Relaxed structures from a DFT study of La in place of Hf at the 180° domain wall on (010) in polar orthorhombic (Pca21) HfO2

They can include metastable forms and reference structures, such as a clean host or a free molecule. Learned potentials proposed many of the starting structures, and made any amorphous part.

The defect with the wall at one place (Hf71LaO144, charge -1), relaxed in r2SCAN+rVV10:
216
Lattice="5.0433 5.2312 0 -5.0433 5.2312 0 -0.0006 0.0002 45.3435" pbc="T T T"
O -1.299 1.551 0.018
O 1.255 3.762 0.03
O -1.266 4.081 0.03
O 3.777 4.081 0.03
O -3.821 6.292 0.018
O 1.222 6.292 0.018
O -1.3 6.782 0.018
O 1.255 8.993 0.03
Hf 0.05 2.523 1.218
Hf -2.472 5.319 1.218
Hf 2.572 5.319 1.218
Hf 0.05 7.754 1.218
O 1.779 1.889 2.247
O -0.743 5.953 2.246
O 4.3 5.953 2.246
O 1.779 7.12 2.247
O -0.803 3.368 2.842
O -3.325 4.474 2.842
O 1.718 4.474 2.842
O -0.803 8.599 2.842
Hf -2.538 2.763 3.884
Hf 2.505 2.763 3.884
Hf -0.017 5.078 3.884
Hf -0.017 10.31 3.884
O -1.262 1.413 4.872
O -3.784 6.428 4.872
O 1.26 6.428 4.872
O -1.262 6.645 4.872
O 1.262 3.821 5.246
O -1.26 4.021 5.246
O 3.783 4.021 5.246
O 1.262 9.052 5.246
Hf 0 2.451 6.227
Hf -2.521 5.391 6.227
Hf 2.522 5.391 6.227
Hf 0 7.682 6.227
O 1.819 1.917 7.214
O -0.703 5.925 7.214
O 4.34 5.925 7.214
O 1.819 7.148 7.214
O -0.702 3.311 7.913
O -3.224 4.531 7.913
O 1.82 4.531 7.913
O -0.702 8.542 7.913
Hf -2.517 2.775 8.904
Hf 2.526 2.775 8.904
Hf 0.005 5.067 8.904
Hf 0.005 10.298 8.904
O -1.251 1.406 9.881
O -3.773 6.436 9.881
O 1.271 6.436 9.881
O -1.251 6.637 9.881
O 1.266 3.814 10.255
O -1.256 4.028 10.255
O 3.787 4.028 10.255
O 1.266 9.045 10.255
Hf -0.006 2.462 11.246
Hf -2.527 5.38 11.246
Hf 2.516 5.38 11.246
Hf -0.006 7.693 11.246
O 1.733 1.86 12.286
O -0.789 5.981 12.285
O 4.255 5.982 12.286
O 1.733 7.091 12.285
O -0.727 3.338 12.882
O -3.248 4.503 12.881
O 1.795 4.503 12.881
O -0.727 8.57 12.881
Hf -2.453 2.702 13.912
Hf 2.59 2.702 13.912
Hf 0.069 5.14 13.912
Hf 0.069 10.371 13.912
O -1.239 1.466 15.096
O 1.242 3.677 15.11
O -1.28 4.165 15.11
O 3.763 4.166 15.109
O -3.761 6.376 15.095
O 1.282 6.376 15.095
O -1.239 6.697 15.095
O 1.242 8.907 15.109
Hf -0.083 2.702 16.342
Hf -2.605 5.14 16.342
Hf 2.438 5.14 16.342
Hf -0.083 7.933 16.341
O -1.804 3.343 17.339
O -4.326 4.5 17.337
O 0.719 4.498 17.34
O -1.804 8.573 17.337
O 0.828 1.841 17.915
O -1.693 6.002 17.913
O 3.351 6.001 17.914
O 0.829 7.072 17.913
Hf 0.023 0.149 19.002
Hf 0.023 5.381 19.004
Hf -2.498 7.693 19.003
Hf 2.545 7.69 19.003
O 1.259 3.811 19.959
O -1.263 4.031 19.956
O 3.779 4.031 19.951
O 1.26 9.041 19.95
O -1.24 1.399 20.336
O -3.76 6.442 20.33
O 1.284 6.436 20.33
O -1.24 6.633 20.331
Hf 0.012 2.777 21.342
Hf -2.516 5.062 21.344
Hf 2.536 5.062 21.347
Hf 0.011 8.014 21.342
O -1.821 3.295 22.283
O 0.708 4.536 22.3
O -4.361 4.56 22.268
O -1.821 8.522 22.285
O 0.723 1.918 23.011
O -1.783 5.924 23.008
O 3.255 5.905 23.024
O 0.745 7.134 22.99
Hf 0.056 0.154 24.041
Hf 0.045 5.411 24.014
Hf -2.486 7.678 24.023
Hf 2.585 7.665 24.017
O 1.322 9.071 24.826
O -1.21 3.988 24.933
O 1.304 3.861 24.96
O 3.818 3.978 24.963
O -3.715 6.482 25.343
O -1.21 1.361 25.405
O 1.304 6.494 25.366
O -1.213 6.62 25.36
Hf -2.434 5.055 26.329
Hf 0.051 8.026 26.328
Hf 0.033 2.812 26.352
Hf 2.52 5.061 26.354
O -4.248 4.545 27.047
O -1.798 3.308 27.344
O 0.624 4.646 27.252
O -1.726 8.638 27.406
O 0.808 2.088 28.005
O -1.866 5.927 28.079
O 2.927 5.98 28.065
O 0.587 7.293 28.147
La -0.002 0.07 28.98
Hf 0.013 5.415 29.056
Hf -2.495 7.684 29.102
Hf 2.508 7.692 29.1
O 1.236 3.886 30.011
O -1.253 4.017 30.04
O 3.694 3.884 30.201
O 1.329 8.968 30.227
O -1.338 1.443 30.531
O 1.233 6.432 30.459
O -1.237 6.564 30.464
O -3.708 6.581 30.576
Hf 0.005 2.792 31.406
Hf -2.515 5.062 31.438
Hf 2.496 5.066 31.439
Hf -0.023 7.973 31.465
O 0.69 4.543 32.429
O -4.367 4.553 32.444
O -1.802 3.341 32.471
O -1.828 8.549 32.51
O 0.644 1.949 33.188
O -1.838 5.926 33.166
O 3.179 5.917 33.174
O 0.691 7.152 33.176
Hf -0.028 0.173 34.108
Hf -0.017 5.395 34.12
Hf -2.555 7.672 34.131
Hf 2.518 7.684 34.115
O 1.248 3.846 35.115
O -1.267 4.012 35.123
O 3.774 4.013 35.13
O 1.253 9.069 35.109
O -1.296 1.402 35.522
O -3.82 6.445 35.527
O 1.228 6.45 35.521
O -1.29 6.623 35.518
Hf -0.016 8.014 36.445
Hf -0.018 2.781 36.453
Hf -2.541 5.063 36.451
Hf 2.504 5.068 36.451
O -1.839 3.313 37.468
O -4.358 4.527 37.468
O 0.684 4.529 37.468
O -1.841 8.543 37.467
O 0.658 1.927 38.177
O -1.863 5.916 38.176
O 3.183 5.917 38.177
O 0.659 7.158 38.175
Hf -0.035 0.163 39.13
Hf -0.037 5.396 39.128
Hf -2.558 7.681 39.129
Hf 2.484 7.68 39.129
O 1.237 3.823 40.14
O -1.285 4.02 40.139
O 3.758 4.02 40.14
O 1.236 9.054 40.14
O -1.306 1.418 40.513
O -3.828 6.425 40.514
O 1.216 6.425 40.513
O -1.306 6.65 40.513
Hf -0.018 2.765 41.472
Hf -2.539 5.079 41.472
Hf 2.504 5.079 41.472
Hf -0.018 7.996 41.472
O -1.731 3.386 42.556
O -4.253 4.457 42.556
O 0.79 4.457 42.556
O -1.731 8.617 42.556
O 0.691 1.885 43.132
O -1.831 5.959 43.132
O 3.212 5.958 43.132
O 0.691 7.116 43.132
Hf 2.412 2.524 44.133
Hf -0.11 5.319 44.133
Hf 4.933 5.319 44.133
Hf 2.412 7.755 44.133

The defect with the wall at one place (Hf71LaO144, charge -1), relaxed in r2SCAN+rVV10:
216
Lattice="5.0433 5.2312 0 -5.0433 5.2312 0 -0.0006 0.0002 45.3435" pbc="T T T"
Hf 0.035 2.53 1.206
Hf -2.487 5.322 1.206
Hf 2.557 5.322 1.206
Hf 0.035 7.761 1.206
O 1.753 1.887 2.202
O -0.77 5.967 2.206
O 4.275 5.965 2.203
O 1.753 7.118 2.204
O -0.884 3.395 2.773
O -3.406 4.458 2.775
O 1.639 4.457 2.774
O -0.882 8.625 2.775
Hf -2.594 2.773 3.866
Hf 2.45 2.77 3.866
Hf -0.071 5.082 3.867
Hf -0.072 10.314 3.866
O -1.308 1.422 4.815
O -3.827 6.431 4.816
O 1.215 6.431 4.821
O -1.308 6.652 4.824
O 1.192 3.829 5.195
O -1.331 4.027 5.193
O 3.713 4.021 5.193
O 1.192 9.063 5.2
Hf -0.059 2.449 6.206
Hf -2.583 5.401 6.211
Hf 2.469 5.401 6.209
Hf -0.059 7.686 6.207
O 1.773 1.94 7.15
O 4.314 5.903 7.131
O 1.774 7.168 7.147
O -0.755 5.926 7.163
O -0.793 3.329 7.854
O 1.736 4.539 7.872
O -3.302 4.558 7.888
O -0.77 8.544 7.876
Hf -2.633 2.799 8.881
Hf 2.437 2.785 8.887
Hf -0.094 5.051 8.879
Hf -0.104 10.309 8.905
O 3.672 6.622 9.69
O 1.176 1.254 9.828
O 1.161 6.475 9.797
O -1.353 6.6 9.824
O 1.165 3.844 10.224
O -1.352 3.967 10.231
O 3.667 3.981 10.208
O 1.161 9.102 10.269
Hf -0.099 2.436 11.193
Hf -2.567 5.403 11.219
Hf 2.386 5.409 11.194
Hf -0.081 7.651 11.217
O 4.198 5.919 11.913
O -0.67 5.817 12.115
O 1.75 7.156 12.207
O 1.68 1.825 12.27
O -2.973 4.483 12.931
O 1.821 4.536 12.945
O -0.854 8.374 12.871
O -0.634 3.171 13.012
La -0.044 10.392 13.845
Hf -0.059 5.047 13.92
Hf -2.554 2.771 13.964
Hf 2.449 2.779 13.968
O 1.206 6.446 14.905
O -1.283 6.576 14.875
O -1.376 1.494 15.092
O -3.741 6.579 15.065
O 1.19 3.899 15.329
O -1.28 4.031 15.324
O 3.661 3.881 15.441
O 1.291 9.02 15.395
Hf -0.023 2.49 16.33
Hf -2.542 5.396 16.304
Hf 2.469 5.4 16.302
Hf -0.051 7.67 16.271
O -0.736 5.919 17.293
O 4.321 5.91 17.308
O 1.755 7.122 17.336
O 1.783 1.914 17.374
O -0.737 3.311 18.04
O -3.226 4.546 18.038
O 1.792 4.537 18.031
O -0.69 8.514 18.052
Hf -2.565 2.779 18.98
Hf 2.509 2.791 18.996
Hf -0.029 5.067 18.985
Hf -0.018 10.29 18.973
O -1.3 1.393 19.973
O -3.82 6.45 19.995
O 1.221 6.451 19.988
O -1.294 6.617 19.98
O 1.244 3.84 20.383
O -1.274 4.012 20.385
O 3.774 4.018 20.391
O 1.25 9.061 20.386
Hf -0.03 2.449 21.31
Hf -2.551 5.395 21.316
Hf 2.495 5.4 21.316
Hf -0.028 7.681 21.317
O 1.795 1.92 22.331
O -0.73 5.934 22.333
O 4.313 5.935 22.332
O 1.793 7.15 22.332
O -0.705 3.305 23.039
O -3.229 4.546 23.041
O 1.817 4.547 23.041
O -0.704 8.536 23.042
Hf -2.531 2.783 23.994
Hf 2.511 2.782 23.993
Hf -0.01 5.067 23.993
Hf -0.011 10.3 23.994
O -1.283 1.408 25.004
O -3.805 6.443 25.004
O 1.239 6.443 25.003
O -1.283 6.639 25.004
O 1.26 3.814 25.377
O -1.262 4.037 25.377
O 3.782 4.038 25.378
O 1.26 9.045 25.378
Hf -0.028 2.467 26.336
Hf -2.55 5.384 26.336
Hf 2.494 5.384 26.336
Hf -0.028 7.698 26.336
O 1.689 1.848 27.418
O -0.832 6.003 27.418
O 4.211 6.003 27.418
O 1.689 7.079 27.418
O -0.735 3.345 27.997
O -3.256 4.506 27.997
O 1.787 4.506 27.997
O -0.735 8.576 27.997
Hf -2.458 2.708 28.998
Hf 2.585 2.708 28.998
Hf 0.063 5.143 28.998
Hf 0.063 10.374 28.998
O -1.3 1.47 30.238
O 1.254 3.681 30.226
O -1.268 4.171 30.226
O 3.776 4.171 30.226
O -3.822 6.382 30.237
O 1.222 6.382 30.237
O -1.3 6.701 30.238
O 1.254 8.912 30.226
Hf -0.096 2.709 31.426
Hf -2.618 5.144 31.426
Hf 2.426 5.144 31.426
Hf -0.096 7.94 31.426
O -1.825 3.343 32.454
O 3.218 3.343 32.454
O -4.347 4.51 32.454
O 0.697 4.51 32.454
O 0.758 1.863 33.049
O -1.764 5.989 33.049
O 3.279 5.989 33.05
O 0.758 7.095 33.049
Hf -0.03 0.153 34.092
Hf -0.03 5.384 34.092
Hf -2.551 7.699 34.092
Hf 2.492 7.699 34.092
O 1.216 3.818 35.08
O -1.306 4.034 35.08
O 3.737 4.034 35.08
O 1.216 9.049 35.08
O -1.308 1.41 35.454
O -3.83 6.442 35.454
O 1.213 6.442 35.454
O -1.308 6.641 35.454
Hf -0.047 2.781 36.434
Hf -2.569 5.071 36.434
Hf 2.474 5.071 36.434
Hf -0.047 8.012 36.434
O -1.866 3.314 37.421
O 3.177 3.314 37.421
O 0.655 4.538 37.421
O 0.655 9.769 37.421
O 0.654 1.921 38.121
O -1.868 5.931 38.121
O 3.176 5.931 38.121
O 0.654 7.152 38.121
Hf -0.052 0.165 39.111
Hf -0.052 5.396 39.111
Hf -2.574 7.688 39.111
Hf 2.47 7.688 39.111
O 1.204 3.826 40.088
O -1.318 4.027 40.088
O 3.725 4.027 40.088
O 1.203 9.057 40.088
O -1.313 1.417 40.462
O -3.835 6.435 40.463
O 1.208 6.435 40.463
O -1.313 6.649 40.463
Hf -0.042 2.77 41.453
Hf -2.564 5.083 41.454
Hf 2.479 5.082 41.453
Hf -0.042 8.001 41.453
O -1.782 3.371 42.492
O -4.303 4.481 42.493
O 0.74 4.482 42.492
O -1.781 8.602 42.492
O 0.678 1.893 43.089
O -1.843 5.959 43.089
O 3.2 5.959 43.089
O 0.678 7.124 43.089
Hf 2.405 2.529 44.12
Hf -0.117 5.323 44.12
Hf 4.926 5.323 44.12
Hf 2.404 7.761 44.12
O -1.29 1.556 45.317
O 1.191 3.766 45.301
O -1.331 4.087 45.303
O 3.712 4.087 45.303
O -3.812 6.297 45.317
O 1.231 6.297 45.318
O -1.29 6.786 45.318
O 1.191 8.997 45.303

The defect with the wall at one place (Hf71LaO144, charge -1), relaxed in r2SCAN+rVV10:
216
Lattice="5.0433 5.2312 0 -5.0433 5.2312 0 -0.0006 0.0002 45.3435" pbc="T T T"
O -1.271 1.549 0
O 1.255 3.763 0.001
O -1.266 4.078 0.001
O 3.777 4.078 0.001
O -3.793 6.292 0
O 1.25 6.292 0
O -1.271 6.78 0
O 1.255 8.995 0.001
Hf 0.071 2.522 1.211
Hf -2.451 5.319 1.211
Hf 2.593 5.319 1.211
Hf 0.071 7.754 1.211
O 1.798 1.888 2.227
O -0.723 5.954 2.227
O 4.32 5.954 2.227
O 1.798 7.12 2.227
O -0.798 3.374 2.817
O -3.319 4.468 2.817
O 1.724 4.468 2.817
O -0.798 8.605 2.817
Hf -2.525 2.763 3.875
Hf 2.518 2.763 3.875
Hf -0.003 5.079 3.875
Hf -0.003 10.31 3.875
O -1.243 1.415 4.851
O -3.765 6.426 4.851
O 1.279 6.426 4.851
O -1.243 6.646 4.851
O 1.271 3.821 5.224
O -1.251 4.02 5.224
O 3.793 4.02 5.224
O 1.271 9.053 5.224
Hf 0.015 2.45 6.218
Hf -2.506 5.392 6.218
Hf 2.537 5.392 6.218
Hf 0.015 7.681 6.218
O 1.835 1.919 7.192
O -0.686 5.923 7.192
O 4.357 5.923 7.192
O 1.835 7.15 7.192
O -0.692 3.313 7.892
O -3.214 4.529 7.892
O 1.829 4.529 7.892
O -0.693 8.544 7.892
Hf -2.506 2.774 8.895
Hf 2.537 2.774 8.894
Hf 0.016 5.068 8.894
Hf 0.016 10.299 8.894
O -1.234 1.407 9.86
O -3.756 6.436 9.859
O 1.287 6.435 9.859
O -1.234 6.638 9.858
O 1.273 3.816 10.233
O -1.248 4.026 10.235
O 3.795 4.027 10.234
O 1.273 9.047 10.233
Hf 0.008 2.462 11.237
Hf -2.515 5.381 11.236
Hf 2.528 5.38 11.237
Hf 0.007 7.693 11.237
O 1.754 1.867 12.259
O -0.768 5.976 12.259
O 4.273 5.978 12.263
O 1.753 7.097 12.26
O -0.718 3.337 12.865
O -3.242 4.503 12.86
O 1.8 4.503 12.861
O -0.72 8.57 12.861
Hf -2.445 2.7 13.904
Hf 2.595 2.704 13.905
Hf 0.074 5.143 13.905
Hf 0.076 10.37 13.903
O -1.216 1.467 15.077
O 1.24 3.68 15.095
O -1.284 4.17 15.091
O 3.757 4.17 15.087
O -3.734 6.378 15.062
O 1.309 6.372 15.065
O -1.213 6.703 15.067
O 1.241 8.905 15.085
Hf -0.077 2.704 16.333
Hf -2.607 5.139 16.336
Hf 2.445 5.141 16.339
Hf -0.077 7.94 16.334
O -1.802 3.34 17.313
O -4.345 4.519 17.29
O 0.727 4.489 17.333
O -1.802 8.569 17.314
O 0.84 1.836 17.895
O -1.672 6.004 17.898
O 3.368 5.984 17.915
O 0.863 7.052 17.873
Hf 0.053 0.137 19.012
Hf 0.041 5.396 18.987
Hf -2.49 7.694 18.995
Hf 2.581 7.675 18.989
O 1.297 9.039 19.817
O -1.229 4.013 19.926
O 1.286 3.837 19.956
O 3.799 4.003 19.956
O -3.728 6.465 20.298
O 1.289 6.478 20.326
O -1.227 6.635 20.323
O -1.223 1.375 20.366
Hf 0.014 2.81 21.338
Hf -2.449 5.066 21.316
Hf 2.505 5.063 21.339
Hf 0.037 8.024 21.313
O -4.255 4.543 22.032
O 0.621 4.644 22.242
O -1.804 3.317 22.332
O -1.73 8.643 22.395
O 0.811 2.08 22.975
O 2.934 5.991 23.038
O -1.864 5.934 23.057
O 0.589 7.289 23.125
La -0.009 0.07 23.963
Hf 0.006 5.416 24.04
Hf -2.501 7.686 24.086
Hf 2.503 7.695 24.083
O 1.229 3.885 24.993
O -1.26 4.019 25.024
O 3.687 3.886 25.185
O 1.322 8.968 25.211
O 1.228 6.431 25.441
O -1.243 6.566 25.445
O -1.343 1.444 25.513
O -3.714 6.581 25.556
Hf -0.001 2.792 26.391
Hf -2.522 5.063 26.422
Hf 2.491 5.067 26.424
Hf -0.029 7.973 26.449
O 0.684 4.544 27.411
O -4.373 4.554 27.427
O -1.807 3.341 27.454
O -1.834 8.549 27.493
O -1.84 5.926 28.149
O 0.642 1.949 28.17
O 3.177 5.917 28.157
O 0.688 7.152 28.158
Hf -0.03 0.174 29.093
Hf -0.019 5.396 29.105
Hf -2.556 7.672 29.116
Hf 2.517 7.683 29.1
O 1.246 3.847 30.096
O -1.269 4.011 30.104
O 3.772 4.011 30.111
O 1.251 9.071 30.089
O -1.296 1.4 30.506
O -3.82 6.448 30.511
O 1.228 6.453 30.504
O -1.29 6.621 30.502
Hf -0.02 2.783 31.436
Hf -2.543 5.061 31.434
Hf 2.503 5.066 31.434
Hf -0.018 8.016 31.428
O -1.851 3.306 32.442
O -4.37 4.534 32.442
O 0.672 4.537 32.442
O -1.853 8.536 32.441
O 0.656 1.932 33.165
O -1.865 5.911 33.164
O 3.181 5.912 33.164
O 0.657 7.163 33.163
Hf -0.025 0.169 34.115
Hf -0.026 5.402 34.114
Hf -2.547 7.674 34.114
Hf 2.495 7.674 34.115
O 1.244 3.839 35.099
O -1.278 4.004 35.099
O 3.766 4.004 35.099
O 1.244 9.07 35.1
O -1.293 1.392 35.506
O -3.814 6.45 35.506
O 1.229 6.451 35.505
O -1.293 6.624 35.505
Hf -0.02 2.781 36.443
Hf -2.542 5.062 36.443
Hf 2.501 5.062 36.443
Hf -0.02 8.012 36.443
O -1.845 3.309 37.447
O -4.366 4.533 37.447
O 0.677 4.533 37.447
O -1.845 8.541 37.447
O 0.662 1.927 38.159
O -1.86 5.916 38.158
O 3.183 5.916 38.159
O 0.662 7.158 38.159
Hf -0.031 0.163 39.122
Hf -0.031 5.394 39.122
Hf -2.553 7.679 39.122
Hf 2.491 7.679 39.122
O 1.238 3.824 40.118
O -1.284 4.019 40.118
O 3.759 4.019 40.118
O 1.238 9.055 40.118
O -1.295 1.415 40.494
O -3.816 6.428 40.494
O 1.227 6.428 40.494
O -1.295 6.646 40.494
Hf -0.011 2.764 41.463
Hf -2.533 5.078 41.464
Hf 2.511 5.078 41.464
Hf -0.011 7.995 41.463
O -1.736 3.376 42.528
O -4.258 4.466 42.528
O 0.785 4.466 42.528
O -1.736 8.607 42.528
O 0.704 1.889 43.116
O -1.817 5.954 43.116
O 3.226 5.954 43.116
O 0.705 7.12 43.116
Hf 2.432 2.523 44.127
Hf -0.09 5.32 44.128
Hf 4.953 5.32 44.128
Hf 2.432 7.754 44.127

The defect with the wall at one place (Hf71LaO144, charge -1), relaxed in r2SCAN+rVV10:
216
Lattice="5.0433 5.2312 0 -5.0433 5.2312 0 -0.0006 0.0002 45.3435" pbc="T T T"
O -1.262 1.538 0.008
O 1.267 3.751 0.02
O -1.262 6.769 0.008
O 1.267 8.982 0.02
Hf 0.095 2.491 1.214
Hf -2.445 5.29 1.206
Hf 2.598 5.29 1.206
Hf 0.095 7.723 1.214
O -0.703 5.905 2.217
O 4.34 5.905 2.217
O -3.231 7.073 2.228
O 1.812 7.074 2.228
O -0.785 3.329 2.813
O -3.301 4.421 2.812
O 1.742 4.421 2.812
O -0.784 8.56 2.813
Hf -2.507 2.718 3.876
Hf 2.537 2.718 3.876
Hf 0.014 5.032 3.868
Hf 0.014 10.263 3.868
O -1.223 1.363 4.841
O -3.744 6.377 4.842
O 1.299 6.377 4.842
O -1.223 6.594 4.841
O 1.289 3.773 5.22
O -1.231 3.966 5.219
O 3.812 3.966 5.218
O 1.289 9.005 5.22
Hf 0.039 2.392 6.208
Hf -2.484 5.339 6.211
Hf 2.559 5.339 6.211
Hf 0.039 7.623 6.208
O -0.651 5.857 7.175
O 4.392 5.857 7.175
O -3.175 7.099 7.175
O 1.868 7.1 7.176
O -0.664 3.248 7.887
O -3.183 4.472 7.888
O 1.86 4.472 7.888
O -0.665 8.479 7.886
Hf -2.486 2.716 8.889
Hf 2.558 2.716 8.888
Hf 0.035 4.997 8.885
Hf 0.035 10.228 8.886
O -1.214 1.325 9.827
O -3.734 6.382 9.826
O 1.31 6.381 9.826
O -1.213 6.556 9.825
O 1.294 3.769 10.231
O -1.225 3.935 10.233
O 1.294 8.999 10.23
O -1.226 9.167 10.232
Hf 0.045 2.371 11.212
Hf -2.478 5.327 11.214
Hf 2.564 5.326 11.214
Hf 0.044 7.601 11.211
O -0.642 5.839 12.17
O 4.399 5.841 12.17
O -3.164 7.084 12.169
O 1.876 7.082 12.172
O -0.647 3.227 12.888
O -3.167 4.452 12.879
O 1.875 4.454 12.884
O -0.654 8.461 12.881
Hf -2.466 2.69 13.894
Hf 2.574 2.694 13.892
Hf 0.051 4.985 13.891
Hf 0.05 10.211 13.884
O 1.331 6.347 14.838
O -3.72 6.353 14.82
O -1.187 6.554 14.843
O -1.195 1.313 14.854
O 1.303 3.738 15.216
O -1.213 3.938 15.228
O 1.299 8.959 15.199
O -1.214 9.171 15.224
Hf 0.056 2.372 16.236
Hf -2.483 5.305 16.217
Hf 2.566 5.293 16.228
Hf 0.047 7.613 16.241
O -3.214 7.034 17.185
O 1.798 6.995 17.226
O -0.74 5.885 17.262
O 4.302 5.889 17.274
O -3.23 4.365 17.783
O 1.818 4.382 17.845
O -0.657 3.237 17.869
O -0.699 8.46 17.859
Hf -2.412 2.604 18.89
Hf 0.134 5.041 18.869
Hf -2.454 7.864 18.917
Hf 0.136 10.25 18.891
O -3.588 6.282 19.792
O 1.393 6.282 19.918
O 1.256 8.776 20.024
O 3.727 4.139 20.064
O -1.301 4.175 20.053
O -1.155 1.486 20.185
O 1.238 3.604 20.174
O -1.185 6.744 20.229
Hf 2.439 5.178 21.306
Hf -2.535 5.261 21.284
Hf -0.223 2.86 21.443
Hf -0.12 8.08 21.397
O -4.378 4.758 21.932
O 0.621 4.78 22.284
O -1.873 3.567 22.444
O 3.31 3.594 22.509
O 0.856 2.133 22.91
O 3.077 6.264 22.862
O -1.82 6.132 23.001
O 0.63 7.388 23.13
La -0.044 0.127 23.939
Hf -0.05 5.496 24.048
Hf -2.539 7.786 24.111
Hf 2.481 7.786 24.115
O 1.177 3.952 25.008
O -1.303 4.115 25.06
O 3.651 3.984 25.218
O 1.282 9.048 25.234
O 1.202 6.495 25.433
O -1.372 1.513 25.505
O -1.281 6.66 25.457
O 1.288 1.419 25.556
Hf -0.037 2.859 26.41
Hf -2.566 5.146 26.442
Hf 2.453 5.143 26.446
Hf -0.064 8.052 26.469
O 0.656 4.607 27.428
O -1.84 3.406 27.467
O 3.18 3.386 27.514
O -4.399 4.619 27.453
O 0.619 2.012 28.182
O -1.863 5.992 28.165
O 3.158 5.986 28.167
O 0.667 7.211 28.164
Hf -0.055 0.238 29.115
Hf -0.044 5.458 29.121
Hf -2.581 7.735 29.134
Hf 2.491 7.748 29.113
O 1.221 3.906 30.109
O -1.293 4.07 30.116
O 3.748 4.071 30.126
O 1.227 9.129 30.104
O 1.201 1.275 30.525
O -1.321 1.459 30.518
O 1.205 6.511 30.514
O -1.314 6.679 30.516
Hf -2.565 5.116 31.447
Hf 2.479 5.123 31.447
Hf -0.039 8.071 31.445
Hf -0.042 2.839 31.452
O -1.873 3.358 32.452
O 3.168 3.356 32.451
O -4.39 4.587 32.453
O 0.651 4.59 32.452
O 0.638 1.982 33.177
O -1.881 5.959 33.175
O 3.165 5.96 33.175
O 0.64 7.212 33.173
Hf -0.039 0.216 34.129
Hf -0.041 5.449 34.128
Hf -2.561 7.72 34.125
Hf 2.482 7.72 34.126
O 1.231 3.883 35.106
O -1.289 4.046 35.106
O 3.754 4.046 35.106
O 1.231 9.114 35.106
O -1.304 1.434 35.515
O -3.825 6.493 35.514
O 1.219 6.494 35.514
O -1.304 6.665 35.514
Hf -0.03 2.82 36.453
Hf -2.552 5.101 36.45
Hf 2.491 5.101 36.45
Hf -0.03 8.052 36.453
O -1.856 3.345 37.451
O 3.187 3.345 37.451
O -4.375 4.57 37.452
O 0.668 4.57 37.451
O 0.655 1.96 38.164
O -1.864 5.948 38.164
O 3.178 5.948 38.164
O 0.655 7.191 38.164
Hf -0.034 0.194 39.13
Hf -0.034 5.426 39.13
Hf -2.554 7.709 39.127
Hf 2.489 7.709 39.127
O 1.236 3.852 40.12
O -1.284 4.043 40.119
O 3.759 4.043 40.119
O 1.236 9.083 40.12
O -1.294 1.44 40.497
O -3.815 6.455 40.498
O 1.228 6.455 40.498
O -1.294 6.671 40.497
Hf -0.009 2.785 41.471
Hf -2.532 5.099 41.462
Hf 2.511 5.099 41.462
Hf -0.009 8.016 41.47
O -1.739 3.395 42.526
O -4.256 4.489 42.525
O 0.788 4.489 42.525
O -1.739 8.626 42.526
O 0.707 1.913 43.122
O -1.808 5.974 43.112
O 3.235 5.974 43.112
O 0.707 7.144 43.122
Hf -0.09 0.095 44.125
Hf -0.09 5.326 44.125
Hf -2.593 7.758 44.133
Hf 2.45 7.758 44.133
O -1.262 4.066 45.318
O 3.781 4.066 45.318
O -3.776 6.279 45.331
O 1.267 6.279 45.331
